Relaxed structures from a DFT study of interstitial H near the interface of amorphous HfO2 on monolayer MoS2

They can include metastable forms and reference structures, such as a clean host or a free molecule. Learned potentials proposed many of the starting structures, and made any amorphous part.

A periodic cell (H9Hf46Mo16O96S32, charge -1), relaxed in HSE06+D3(BJ):
199
Lattice="12.6898 0 0 0 10.9897 0 0 0 19.6023" pbc="T T T"
S 7.625 1.283 1.527
S 6.036 4.029 1.536
S 9.238 4.025 1.533
S 12.416 4.023 1.544
S 1.306 6.775 1.544
S 7.629 6.781 1.524
S 10.827 6.769 1.514
S 9.226 9.539 1.548
S 12.422 9.534 1.52
S 1.301 1.28 1.557
S 4.451 1.286 1.556
S 10.825 1.29 1.555
S 2.872 4.023 1.575
S 4.443 6.788 1.57
S 2.89 9.537 1.551
S 6.038 9.53 1.563
Mo 10.834 8.603 3.045
Mo 2.875 0.369 3.104
Mo 6.047 0.372 3.086
Mo 9.215 0.378 3.068
Mo 12.406 0.357 3.084
Mo 1.293 3.107 3.107
Mo 4.467 3.114 3.096
Mo 7.637 3.12 3.058
Mo 10.821 3.128 3.084
Mo 2.879 5.86 3.1
Mo 6.052 5.864 3.072
Mo 9.224 5.868 3.051
Mo 12.406 5.861 3.071
Mo 1.302 8.608 3.074
Mo 4.464 8.614 3.101
Mo 7.63 8.604 3.068
S 1.277 1.267 4.633
S 4.467 1.284 4.636
S 7.632 1.298 4.608
S 10.795 1.284 4.606
S 2.888 4.029 4.644
S 6.066 4.037 4.609
S 9.218 4.047 4.6
S 12.398 4.049 4.624
S 1.293 6.78 4.624
S 4.478 6.774 4.627
S 7.645 6.778 4.599
S 10.804 6.779 4.584
S 2.873 9.518 4.633
S 6.061 9.526 4.631
S 9.236 9.502 4.561
S 12.406 9.505 4.595
H 8.97 10.063 6.657
H 8.904 3.433 7.114
H 11.202 7.464 7.05
O 2.401 1.986 7.229
O 12.015 2.558 7.339
O 11.877 10.657 7.284
O 9.099 10.754 7.308
H 6.266 5.437 7.416
O 12.101 7.538 7.377
Hf 10.68 1.171 7.483
O 6.701 6.298 7.51
O 1.556 4.747 7.608
O 3.592 6.626 7.601
O 5.284 3.887 7.772
O 4.268 9.793 7.803
O 8.854 2.85 7.883
O 1.874 9.773 7.952
O 5.113 1.096 8.244
Hf 3.043 0.5 8.338
Hf 3.558 4.741 8.276
O 10.969 5.027 8.285
Hf 0.991 2.832 8.367
Hf 0.07 5.819 8.548
O 7.529 8.965 8.483
Hf 12.642 9.295 8.453
Hf 3.228 8.216 8.624
Hf 6.536 2.599 8.666
Hf 5.944 10.215 8.809
O 1.281 7.494 9.041
O 7.422 0.684 9.214
Hf 7.169 7.01 9.247
O 10.316 0.76 9.353
O 0.995 1.131 9.377
O 9.102 6.485 9.401
O 10.691 8.896 9.417
Hf 9.046 10.068 9.393
O 7.433 4.476 9.544
O 5.272 8.052 9.539
O 2.92 3.247 9.566
Hf 9.578 4.458 9.562
O 0.499 4.258 9.88
O 3.724 5.562 10.152
O 3.124 0.158 10.321
O 12.176 6.546 10.419
O 0.518 9.659 10.382
O 5.868 2.576 10.514
O 11.019 3.233 10.553
O 3.053 8.29 10.75
O 5.763 10.515 10.739
Hf 10.216 7.388 10.932
O 8.466 8.568 10.867
O 8.406 2.674 10.977
O 6.492 6.254 11.109
Hf 10.166 1.597 11.232
Hf 0.9 7.882 11.185
Hf 1.057 0.534 11.301
Hf 4.612 6.994 11.3
O 8.754 10.97 11.284
O 10.236 5.378 11.353
Hf 6.955 1.065 11.45
Hf 2.957 4.009 11.457
Hf 6.846 4.177 11.555
Hf 12.169 4.673 11.626
O 11.759 0.538 11.823
Hf 4.011 10.227 11.846
O 1.507 5.457 11.935
O 1.866 2.329 12.035
O 11.679 8.249 12.104
O 4.898 4.264 12.296
O 5.175 8.623 12.502
O 2.108 10.312 12.564
Hf 8.337 9.371 12.771
O 4.724 0.721 12.886
O 8.213 4.716 13.025
O 9.322 7.451 13
O 1.558 7.913 13.041
O 6.877 2.476 13.053
O 9.876 1.794 13.244
O 3.789 6.526 13.152
O 7.179 10.912 13.223
H 0.463 1.016 13.32
O 12.352 3.573 13.344
O 10.044 9.901 13.47
O 2.791 4.043 13.669
O 12.235 6.169 13.656
Hf 11.351 0.489 13.989
Hf 1.795 6.078 13.982
Hf 11.11 8.015 14.03
Hf 1.382 2.508 14.133
O 6.062 5.972 14.217
Hf 8.587 3.057 14.256
Hf 5.054 7.755 14.339
Hf 4.648 4.499 14.43
Hf 8.106 6.326 14.385
O 7.213 8.351 14.385
Hf 1.654 9.481 14.431
Hf 5.931 0.938 14.454
O 12.321 9.669 14.495
O 1.988 0.511 14.862
O 3.59 9.068 14.885
O 4.8 2.526 15.137
O 10.055 6.204 15.123
Hf 11.622 4.799 15.174
O 0.976 4.581 15.329
O 12.571 1.767 15.413
O 10.25 3.284 15.437
O 1.351 7.551 15.384
O 7.561 1.838 15.511
O 7.894 4.572 15.507
O 3.466 5.853 15.485
O 10.338 0.554 15.719
O 5.703 10.351 15.661
O 10.024 8.721 15.816
O 2.33 2.622 16.153
O 5.3 7.839 16.374
O 12.028 6.508 16.483
O 7.901 6.976 16.464
O 5.337 4.526 16.599
Hf 7.111 8.938 16.554
O 1.684 9.665 16.714
Hf 1.362 0.73 16.8
Hf 3.935 9.528 16.873
Hf 11.294 2.091 17.018
O 8.137 10.573 17.041
Hf 4.269 2.479 17.113
Hf 10.219 7.144 17.087
O 11.882 4.072 17.157
Hf 10.329 10.228 17.242
Hf 1.269 3.999 17.292
Hf 7.25 5.102 17.307
Hf 0.863 7.725 17.259
O 3.395 0.545 17.416
O 12.124 0.156 17.463
Hf 7.796 1.585 17.471
Hf 3.852 5.996 17.453
O 3.133 7.916 17.829
O 5.861 1.582 17.915
O 1.688 5.931 17.87
O 11.655 8.486 17.903
O 9.775 1.283 18.132
O 0.615 2.248 18.063
O 7.868 3.467 18.122
O 3.313 4.022 18.075
O 5.717 9.517 18.135
O 9.214 5.697 18.225
O 9.008 8.581 18.194
H 5.875 10.422 18.438
O 5.727 6.117 18.521
H 9.594 4.896 18.592
H 5.894 6.937 18.988
H 8.924 8.533 19.147

A periodic cell (H9Hf46Mo16O96S32, net moment 1 μB), relaxed in HSE06+D3(BJ):
199
Lattice="12.6898 0 0 0 10.9897 0 0 0 19.6023" pbc="T T T"
S 1.284 1.399 1.544
S 4.438 1.409 1.538
S 7.613 1.404 1.519
S 6.028 4.142 1.528
S 9.228 4.135 1.536
S 12.397 4.132 1.532
S 1.289 6.893 1.511
S 4.434 6.915 1.543
S 7.617 6.896 1.508
S 10.808 6.878 1.501
S 2.878 9.664 1.522
S 6.028 9.664 1.546
S 9.216 9.665 1.531
S 12.407 9.658 1.499
S 10.812 1.41 1.562
S 2.86 4.139 1.554
Mo 6.034 5.982 3.05
Mo 9.206 5.981 3.04
Mo 12.396 5.976 3.045
Mo 1.292 8.724 3.038
Mo 7.61 8.723 3.043
Mo 10.825 8.718 3.019
Mo 2.862 0.491 3.078
Mo 6.028 0.495 3.07
Mo 9.195 0.497 3.061
Mo 12.396 0.469 3.072
Mo 1.281 3.225 3.087
Mo 4.451 3.235 3.075
Mo 7.62 3.238 3.051
Mo 10.806 3.246 3.084
Mo 2.865 5.98 3.064
Mo 4.45 8.74 3.068
S 9.222 9.612 4.534
S 1.269 1.385 4.606
S 4.45 1.405 4.611
S 7.612 1.416 4.596
S 10.78 1.393 4.604
S 2.878 4.157 4.614
S 6.046 4.161 4.588
S 9.201 4.164 4.593
S 12.393 4.172 4.604
S 1.287 6.9 4.583
S 4.459 6.899 4.59
S 7.624 6.9 4.573
S 10.795 6.897 4.554
S 2.86 9.637 4.597
S 6.045 9.646 4.602
S 12.402 9.61 4.56
H 8.983 10.123 6.626
H 11.404 7.434 6.762
H 8.945 3.402 7.094
O 2.456 2.05 7.229
O 11.874 10.695 7.246
O 12.18 7.529 7.325
O 9.123 10.76 7.334
O 12.007 2.591 7.352
H 6.265 5.447 7.4
Hf 10.675 1.206 7.469
O 1.568 4.777 7.617
O 6.68 6.306 7.558
O 3.606 6.63 7.665
O 5.299 3.891 7.801
O 4.273 9.821 7.843
O 8.899 2.833 7.877
O 1.878 9.805 7.967
Hf 3.063 0.548 8.323
O 5.139 1.104 8.269
Hf 0.996 2.873 8.313
Hf 3.563 4.734 8.27
O 11.002 5.036 8.34
Hf 12.629 9.312 8.353
O 7.519 8.99 8.493
Hf 6.562 2.606 8.634
Hf 0.088 5.85 8.557
Hf 3.221 8.247 8.627
Hf 5.94 10.233 8.857
O 1.265 7.55 9.084
O 7.468 0.666 9.246
Hf 7.176 7.058 9.246
O 1.032 1.146 9.3
O 10.409 0.735 9.389
O 9.076 6.43 9.418
O 10.687 8.835 9.385
Hf 9.086 10.054 9.367
O 2.951 3.204 9.582
O 7.469 4.381 9.556
Hf 9.597 4.411 9.572
O 5.268 8.095 9.582
O 0.537 4.269 9.874
O 3.676 5.536 10.177
O 3.128 0.189 10.348
O 0.384 9.75 10.316
O 5.95 2.535 10.515
O 12.206 6.556 10.464
O 11.093 3.199 10.571
O 3.044 8.312 10.764
O 8.432 8.526 10.844
O 5.716 10.62 10.795
Hf 10.204 7.349 10.908
O 8.544 2.639 11.012
O 6.47 6.207 11.071
Hf 1.143 0.524 11.17
Hf 0.844 8.013 11.157
Hf 10.294 1.561 11.272
O 10.248 5.346 11.347
Hf 4.603 6.962 11.28
O 8.87 10.91 11.294
Hf 7.121 1.059 11.393
Hf 2.966 3.965 11.445
Hf 6.846 4.147 11.542
Hf 12.188 4.676 11.608
Hf 3.992 10.143 11.847
O 1.503 5.324 11.995
O 1.789 2.283 12.115
O 11.623 8.277 12.112
O 12.023 0.772 12.172
O 4.897 4.213 12.289
O 5.215 8.582 12.476
O 1.985 10.16 12.457
Hf 8.238 9.273 12.743
O 6.845 2.385 13.039
O 8.191 4.649 13.036
O 9.277 7.379 12.98
O 1.518 7.806 13.008
O 3.775 6.518 13.13
O 7.059 10.837 13.12
O 4.345 0.464 13.261
O 9.776 1.663 13.261
O 12.287 3.574 13.369
O 9.924 9.807 13.522
O 2.814 4.003 13.691
O 12.187 6.149 13.659
Hf 1.809 6.023 13.973
Hf 11.041 7.939 14.034
Hf 11.148 0.337 14.08
Hf 1.294 2.668 14.113
H 2.925 0.545 14.217
O 6.044 5.94 14.194
Hf 8.541 2.989 14.276
Hf 5.045 7.727 14.322
Hf 5.915 0.854 14.445
Hf 4.667 4.455 14.447
Hf 8.074 6.267 14.397
O 7.194 8.294 14.382
Hf 1.587 9.318 14.362
O 12.282 9.61 14.471
O 2 0.545 14.582
O 3.551 9.053 14.829
O 4.804 2.474 15.12
O 10.023 6.181 15.139
Hf 11.569 4.783 15.175
O 12.574 1.571 15.28
O 0.945 4.532 15.299
O 10.244 3.216 15.398
O 1.31 7.485 15.363
O 7.54 1.755 15.537
O 7.859 4.514 15.511
O 3.449 5.813 15.465
O 5.729 10.271 15.666
O 10.23 0.506 15.792
O 10.025 8.686 15.867
O 2.258 2.571 16.09
O 5.244 7.782 16.349
O 12.008 6.446 16.513
O 7.872 6.926 16.472
O 5.309 4.488 16.567
Hf 7.074 8.873 16.609
O 1.633 9.656 16.577
Hf 1.309 0.707 16.737
Hf 3.905 9.478 16.834
Hf 11.248 2.021 16.998
Hf 4.256 2.441 17.084
O 11.873 3.989 17.112
Hf 10.204 7.095 17.13
O 8.111 10.493 17.138
O 3.353 0.5 17.265
Hf 1.248 3.953 17.29
Hf 7.231 5.047 17.334
Hf 0.838 7.688 17.261
Hf 10.294 10.153 17.345
O 12.102 0.1 17.409
Hf 3.822 5.965 17.442
Hf 7.754 1.518 17.517
O 1.665 5.886 17.834
O 3.046 7.895 17.764
O 5.806 1.552 17.892
O 11.652 8.448 17.919
O 0.597 2.16 17.999
O 3.272 3.973 18.017
O 9.775 1.261 18.147
O 7.837 3.401 18.114
O 5.648 9.389 18.132
O 9.187 5.623 18.203
O 9.016 8.503 18.252
O 5.684 6.031 18.492
H 5.828 10.191 18.633
H 9.536 4.894 18.722
H 5.827 6.647 19.216
H 8.915 8.435 19.205

A periodic cell (H17Hf92Mo32O192S64, charge +1), relaxed in HSE06+D3(BJ):
397
Lattice="12.6898 10.9897 0 -12.6898 10.9897 0 0 0 19.6023" pbc="T T T"
S -3.454 4.125 1.546
S -0.281 4.124 1.547
S -5.063 6.885 1.528
S -1.872 6.872 1.517
S 1.301 6.879 1.534
S 7.626 6.884 1.526
S -9.8 9.644 1.544
S -0.275 9.643 1.518
S 2.889 9.645 1.543
S 9.223 9.654 1.546
S -5.064 12.379 1.538
S 7.626 12.38 1.535
S -6.651 15.119 1.544
S -3.454 15.113 1.546
S -0.282 15.113 1.548
S 6.038 15.121 1.544
S -1.871 17.859 1.516
S 1.302 17.867 1.535
S -0.274 20.632 1.516
S 1.296 1.386 1.558
S 2.872 4.126 1.571
S 4.445 6.897 1.566
S -6.65 9.642 1.564
S 6.039 9.642 1.56
S -3.465 9.655 1.551
S -8.238 12.381 1.557
S -1.87 12.387 1.569
S 1.294 12.376 1.558
S 4.45 12.382 1.556
S 10.82 12.388 1.566
S 2.871 15.116 1.573
S 4.445 17.886 1.567
Mo -1.861 8.709 3.044
Mo -1.862 19.699 3.041
Mo -0.288 0.461 3.088
Mo -1.872 3.231 3.096
Mo 1.29 3.213 3.106
Mo -6.642 5.969 3.075
Mo -3.471 5.971 3.058
Mo -0.287 5.966 3.068
Mo 2.876 5.966 3.091
Mo 6.048 5.969 3.073
Mo -8.227 8.722 3.096
Mo -5.062 8.711 3.07
Mo 1.3 8.712 3.064
Mo 4.462 8.723 3.094
Mo 7.627 8.711 3.066
Mo -9.817 11.464 3.1
Mo -6.645 11.468 3.092
Mo -3.477 11.474 3.081
Mo -0.288 11.451 3.09
Mo 2.872 11.464 3.1
Mo 6.044 11.467 3.088
Mo 9.213 11.473 3.078
Mo -8.226 14.209 3.096
Mo -5.056 14.213 3.071
Mo -1.872 14.221 3.099
Mo 1.29 14.202 3.107
Mo 4.464 14.209 3.097
Mo 7.633 14.213 3.069
Mo -3.472 16.96 3.057
Mo -0.287 16.955 3.068
Mo 2.876 16.955 3.092
Mo 1.3 19.701 3.063
S 1.276 1.372 4.63
S 2.887 4.138 4.639
S -3.475 4.152 4.612
S -0.291 4.157 4.626
S -5.051 6.885 4.603
S -1.888 6.884 4.581
S 1.294 6.886 4.614
S 4.471 6.883 4.621
S 7.639 6.887 4.6
S -9.821 9.622 4.626
S -6.633 9.63 4.631
S -3.457 9.605 4.567
S -0.282 9.603 4.588
S 2.87 9.623 4.626
S 6.058 9.631 4.629
S 9.232 9.605 4.563
S -8.228 12.379 4.636
S -5.063 12.391 4.621
S -1.895 12.374 4.624
S 1.277 12.361 4.631
S 4.463 12.378 4.635
S 7.627 12.39 4.618
S 10.794 12.374 4.621
S -6.631 15.134 4.614
S -3.475 15.143 4.613
S -0.29 15.147 4.628
S 2.887 15.127 4.64
S 6.059 15.133 4.614
S -1.889 17.875 4.58
S 1.293 17.876 4.614
S 4.471 17.872 4.624
S -0.282 20.591 4.585
H -3.673 10.13 6.669
H 9.027 10.131 6.665
H -1.396 7.46 6.918
H -1.382 18.423 6.907
H -3.681 3.419 7.125
H -3.692 14.405 7.131
O 11.885 10.69 7.241
O -10.217 13.035 7.218
O 2.468 13.038 7.216
O -0.641 2.591 7.33
O -0.54 7.544 7.346
O -0.805 10.682 7.258
O 9.143 10.798 7.346
O -0.648 13.579 7.334
O -0.53 18.519 7.341
H 6.294 5.452 7.435
O -3.551 10.795 7.35
H 6.283 16.439 7.445
Hf -1.98 12.199 7.531
Hf 10.709 12.206 7.526
O 1.589 4.788 7.609
O -5.984 6.314 7.559
O 6.717 6.316 7.553
O 3.623 6.648 7.642
O 1.587 15.772 7.618
O 3.62 17.628 7.662
O -8.399 9.827 7.84
O 4.292 9.825 7.824
O -7.373 14.897 7.797
O 5.316 14.891 7.804
O -3.756 13.817 7.897
O 8.95 13.826 7.895
O -10.797 9.811 7.959
O 1.892 9.805 7.96
Hf 1.029 2.883 8.316
Hf 3.587 4.761 8.279
O -1.682 5.035 8.327
Hf -9.613 11.536 8.328
Hf 3.082 11.535 8.317
O -7.534 12.102 8.266
O 5.159 12.102 8.259
Hf 1.022 13.862 8.328
Hf 3.582 15.731 8.29
O -1.681 16.026 8.344
Hf -0.041 9.315 8.396
Hf -0.049 20.304 8.37
O -5.152 9.007 8.493
O 7.552 9.001 8.483
Hf 0.094 5.853 8.553
Hf -9.453 8.252 8.631
Hf 3.238 8.256 8.629
Hf -6.114 13.607 8.648
Hf 0.099 16.835 8.574
Hf 6.576 13.599 8.66
Hf 5.967 10.24 8.84
Hf -6.736 10.243 8.868
O 1.278 7.543 9.06
O 1.276 18.551 9.072
O 7.489 11.679 9.247
O 1.049 1.156 9.3
Hf -5.499 7.075 9.256
Hf 7.198 7.071 9.255
O -5.208 11.672 9.255
O 1.041 12.125 9.298
O -3.598 6.447 9.424
O -1.994 8.855 9.401
Hf -3.594 10.071 9.395
Hf 9.1 10.068 9.393
O -2.242 11.721 9.431
O 10.456 11.719 9.424
O -3.595 17.428 9.434
O -1.989 19.837 9.389
O 2.96 3.234 9.579
Hf -3.081 4.426 9.583
O -7.405 8.107 9.584
O 5.288 8.105 9.568
O 2.957 14.197 9.582
O -5.207 15.381 9.56
Hf -3.075 15.407 9.601
O 7.487 15.377 9.562
O 0.554 4.281 9.877
O 0.541 15.259 9.871
O 3.7 5.566 10.173
O 3.705 16.522 10.184
O -9.548 11.185 10.348
O 3.158 11.18 10.323
O 0.403 20.754 10.32
O -0.493 6.562 10.444
O 0.429 9.724 10.354
O -6.734 13.542 10.518
O 5.952 13.538 10.531
O -0.463 17.555 10.47
O -1.587 3.213 10.574
O -1.583 14.192 10.584
O 3.05 8.309 10.751
O 8.454 8.542 10.846
O -6.96 10.635 10.801
O 5.783 10.583 10.774
O 3.059 19.303 10.762
Hf -2.479 7.367 10.925
O -4.248 8.551 10.852
Hf -2.464 18.345 10.923
O -4.131 13.645 11.026
O 8.549 13.639 11.027
O -6.201 6.221 11.074
O 6.482 6.229 11.072
Hf 0.872 7.964 11.172
Hf -11.532 11.533 11.177
Hf 1.166 11.518 11.186
Hf 0.861 19.011 11.162
Hf 4.616 7.006 11.288
O -3.809 10.934 11.312
O 8.877 10.932 11.304
Hf -2.373 12.564 11.316
Hf 10.297 12.572 11.298
Hf 4.616 17.953 11.289
Hf 2.956 4.021 11.442
O -2.432 5.36 11.361
Hf -5.558 12.072 11.404
Hf 7.103 12.055 11.425
O -2.418 16.344 11.363
Hf 2.992 14.937 11.468
Hf -5.844 15.16 11.547
Hf -0.495 4.695 11.609
Hf 6.868 15.15 11.56
Hf -0.475 15.664 11.633
Hf -8.681 10.154 11.853
Hf 4.036 10.217 11.86
O 1.502 5.427 11.969
O 1.538 16.307 11.988
O 1.794 2.321 12.107
O -1.053 8.275 12.116
O 1.815 13.272 12.107
O -1.043 19.277 12.121
O -0.647 0.788 12.182
O -0.643 11.766 12.196
O 4.891 4.243 12.287
O 4.922 15.223 12.306
O -7.466 8.59 12.479
O 5.223 8.62 12.489
O -10.691 10.168 12.453
O 2.075 10.255 12.491
Hf -4.425 9.308 12.76
Hf 8.268 9.295 12.752
O -4.475 4.687 13.047
O -3.405 7.413 12.99
O 1.525 7.9 13.027
O 4.572 11.636 13.045
O -5.846 13.401 13.037
O -4.501 15.666 13.036
O -3.392 18.385 12.985
O 1.535 18.794 13.005
O 3.777 6.558 13.134
O -5.624 10.862 13.128
O 6.889 13.421 13.054
O 3.792 17.512 13.14
O 7.15 10.875 13.171
O -8.341 11.478 13.253
O -2.887 12.685 13.293
O 9.812 12.678 13.283
O -0.385 3.611 13.37
O -0.367 14.56 13.365
O 9.962 9.815 13.522
O -2.742 9.851 13.53
O -0.485 17.132 13.637
O 2.799 4.061 13.673
O -0.479 6.186 13.681
O 2.833 14.977 13.705
Hf 1.801 6.107 13.982
Hf -1.627 7.977 14.043
Hf 1.822 16.996 13.972
Hf -1.621 18.926 14.044
Hf 1.306 2.704 14.112
Hf 11.176 11.331 14.088
Hf -1.502 11.368 14.134
Hf 1.343 13.573 14.144
O -6.629 5.956 14.214
O 6.041 5.975 14.194
H -9.759 11.556 14.21
Hf -7.634 7.737 14.325
Hf 5.042 7.765 14.332
Hf -4.144 14.011 14.281
Hf 8.571 14.014 14.281
Hf 4.659 4.497 14.438
Hf -4.601 6.297 14.408
O -5.487 8.325 14.393
O 7.208 8.32 14.385
Hf 1.612 9.464 14.387
Hf -6.776 11.878 14.439
Hf 5.934 11.888 14.445
Hf -4.612 17.283 14.397
Hf 1.611 20.311 14.353
O -0.423 9.617 14.514
Hf 4.682 15.451 14.458
O -0.383 20.601 14.493
O -10.684 11.557 14.575
O 1.728 11.527 14.681
O -9.114 9.085 14.819
O 3.563 9.092 14.846
O -2.653 6.215 15.148
O -7.883 13.506 15.114
O -2.662 17.173 15.13
Hf -1.104 4.821 15.195
O 4.826 13.487 15.157
Hf -1.098 15.763 15.155
O -0.1 1.598 15.285
O 0.957 4.569 15.309
O -0.225 12.746 15.345
O 0.961 15.529 15.31
O -2.42 3.246 15.418
O 1.324 7.546 15.379
O -2.489 14.268 15.441
O 1.374 18.483 15.354
O -4.804 4.542 15.528
O 3.451 5.851 15.469
O -5.155 12.777 15.533
O 7.567 12.784 15.542
O -4.855 15.535 15.509
O 3.464 16.803 15.474
O 5.733 10.295 15.646
O -6.953 10.315 15.672
O -2.484 11.537 15.814
O 10.249 11.516 15.798
O -2.692 8.722 15.884
O 10.031 8.707 15.869
O 2.277 2.6 16.085
O 2.285 13.571 16.116
O -7.432 7.817 16.353
O 5.257 7.811 16.367
O -0.664 17.509 16.424
O -0.674 6.475 16.529
O -4.816 6.955 16.487
O 7.881 6.96 16.478
Hf -5.605 8.91 16.592
Hf 7.078 8.916 16.584
O -11.035 9.674 16.572
O 1.659 9.676 16.647
O -7.383 15.508 16.582
O 5.326 15.505 16.599
Hf -11.362 11.717 16.728
Hf 1.3 11.709 16.724
Hf -8.774 9.499 16.828
Hf 3.903 9.508 16.85
Hf -1.42 2.043 16.997
Hf -1.443 13.079 17.033
O -0.8 4.013 17.136
Hf -2.48 7.134 17.134
Hf 4.257 13.43 17.107
Hf -8.42 13.462 17.081
O -0.83 15.063 17.138
Hf -2.469 18.095 17.11
O -4.59 10.526 17.166
O 8.128 10.519 17.153
Hf 0.856 18.697 17.238
Hf 1.264 3.979 17.288
Hf -5.454 5.076 17.337
Hf 0.852 7.722 17.264
Hf 10.313 10.167 17.34
O -9.323 11.517 17.266
O 3.359 11.515 17.308
Hf 1.247 14.964 17.288
Hf -5.46 16.072 17.328
Hf 3.828 5.994 17.442
Hf -2.4 10.197 17.354
O -0.598 11.128 17.415
O 12.121 11.105 17.416
Hf 3.829 16.964 17.445
Hf -4.922 12.545 17.504
Hf 7.78 12.543 17.509
O 1.679 5.91 17.846
O 3.075 7.916 17.803
O 1.661 16.9 17.848
O 3.068 18.903 17.774
O -1.032 8.479 17.933
O 5.833 12.536 17.909
O -6.871 12.571 17.912
O -1.014 19.438 17.928
O 0.623 2.178 18.002
O 3.282 3.99 18.035
O 0.568 13.205 18.013
O 3.278 14.982 18.038
O -7.033 9.448 18.137
O 5.664 9.483 18.129
O -4.851 14.431 18.126
O 7.836 14.422 18.144
O -3.487 5.655 18.22
O -2.929 12.274 18.186
O 9.795 12.284 18.159
O -3.494 16.647 18.216
O -3.668 8.531 18.274
O 9.057 8.521 18.262
O -6.999 6.089 18.513
O 5.691 6.072 18.515
H -6.854 10.314 18.52
H 5.836 10.368 18.475
H -3.132 15.865 18.639
H -3.118 4.882 18.652
H -6.841 6.846 19.08
H 5.855 6.807 19.11
H -3.771 8.432 19.221
H 8.97 8.406 19.209
